Relaxed surfaces of CdSi2HgAs4 (I-4)

Miller indices refer to the conventional cell with roughly a = 5.9 Å, c = 10.9 Å. A slab's termination, or an adsorbate's site, needn't be the most stable one. Unless it was free, the lattice is the bulk crystal's, which may come from another functional.

A (110) slab (12 As, 3 Cd, 3 Hg and 6 Si atoms), relaxed in r2SCAN with the first 8 atoms held:
24
Lattice="6.904 0 0 -1.8463 6.6525 0 0 0 25.1615" pbc="T T F"
As 2.604 5.687 11.368
Cd 0 0 11.54
Si 2.529 3.326 11.54
As 0.274 2.622 11.711
As 3.723 2.634 13.465
Hg 3.452 0 13.629
Si -0.923 3.326 13.629
As -0.86 5.687 13.793
As -0.028 2.433 6.826
As 2.686 6.193 7.404
Cd 2.177 3.557 7.723
Si 6.672 0.441 7.883
Hg -0.824 3.129 9.31
As -0.665 5.863 9.267
Si 3.427 0 9.437
As 3.529 2.361 9.641
As 0.064 2.371 15.536
Si 6.897 0.014 15.725
Cd 2.569 3.174 15.834
As 2.812 5.859 15.896
Si 3.238 0.4 17.281
Hg 5.551 3.589 17.467
As -0.763 6.188 17.772
As 3.393 2.398 18.316

A (102) slab (24 As, 6 Cd, 6 Hg and 12 Si atoms), relaxed in r2SCAN with the first 16 atoms held:
48
Lattice="5.9091 0 0 0 16.1399 0 0 0 24.7641" pbc="T T F"
As 1.472 3.482 11.214
Hg 2.955 1.288 11.372
Si 2.955 5.323 11.372
As 1.715 7.341 11.365
Si 2.955 9.358 11.372
Cd 2.955 13.392 11.372
As 1.24 15.403 11.372
As 1.483 11.205 11.538
As 4.427 9.389 13.227
Cd 0 3.159 13.385
As 4.195 5.169 13.385
Hg 0 7.194 13.385
Si 0 11.229 13.385
As 4.669 13.247 13.377
Si 0 15.264 13.385
As 4.437 0.971 13.55
As 1.352 7.917 6.862
As 0.93 3.526 7.125
As 1.634 11.655 7.112
As 1.297 15.375 7.413
Hg 2.38 5.618 7.7
Cd 2.53 1.591 7.794
Si 2.461 9.601 7.841
Si 2.599 13.569 8.022
Cd 0.095 7.389 9.214
As 4.522 13.643 9.231
As 4.651 1.446 9.329
Si 0.05 3.449 9.273
Hg 0.035 11.409 9.313
As 4.203 9.423 9.378
Si 5.897 15.598 9.368
As 4.411 5.28 9.469
As 1.444 15.317 15.306
As 1.702 3.008 15.403
Si 2.962 4.989 15.399
As 1.258 11.177 15.367
Si 3.003 1 15.489
As 1.605 6.949 15.524
Cd 2.992 9.193 15.47
Hg 3.089 13.252 15.555
Si 5.56 7.021 16.676
Si 5.43 10.991 16.903
Hg 5.52 2.77 16.969
Cd 5.357 14.944 17.067
As 4.297 5.2 17.326
As 3.884 0.895 17.644
As 4.627 8.933 17.626
As 4.284 12.651 17.901

A (101) slab (12 As, 3 Cd, 3 Hg and 6 Si atoms), relaxed in r2SCAN with the first 10 atoms held:
24
Lattice="5.9091 0 0 -2.9546 6.2398 0 0 0 29.1369" pbc="T T F"
As 4.427 0.25 11.537
Hg 2.955 4.463 12.395
As 1.24 2.547 13.048
Cd 2.955 0.644 13.696
As -1.472 4.866 14.558
Si 0 3.064 14.997
As 4.669 1.153 15.641
Si 2.955 5.485 16.298
As 1.472 3.692 16.742
Hg 2.955 1.665 17.599
As 0.837 5.28 7.535
Hg -0.23 0.622 7.924
Cd 2.682 3.781 8.716
As 1.605 1.481 9.408
Si 0.099 5.828 9.73
As -1.215 3.955 10.37
Si 0.002 2.039 11.118
As -1.7 5.959 18.212
Cd 0.084 4.194 19.048
As 4.59 2.062 19.677
Si 0.042 0.154 20.215
Si 2.607 2.48 20.759
As 1.699 4.595 21.086
As 1.597 0.729 21.809
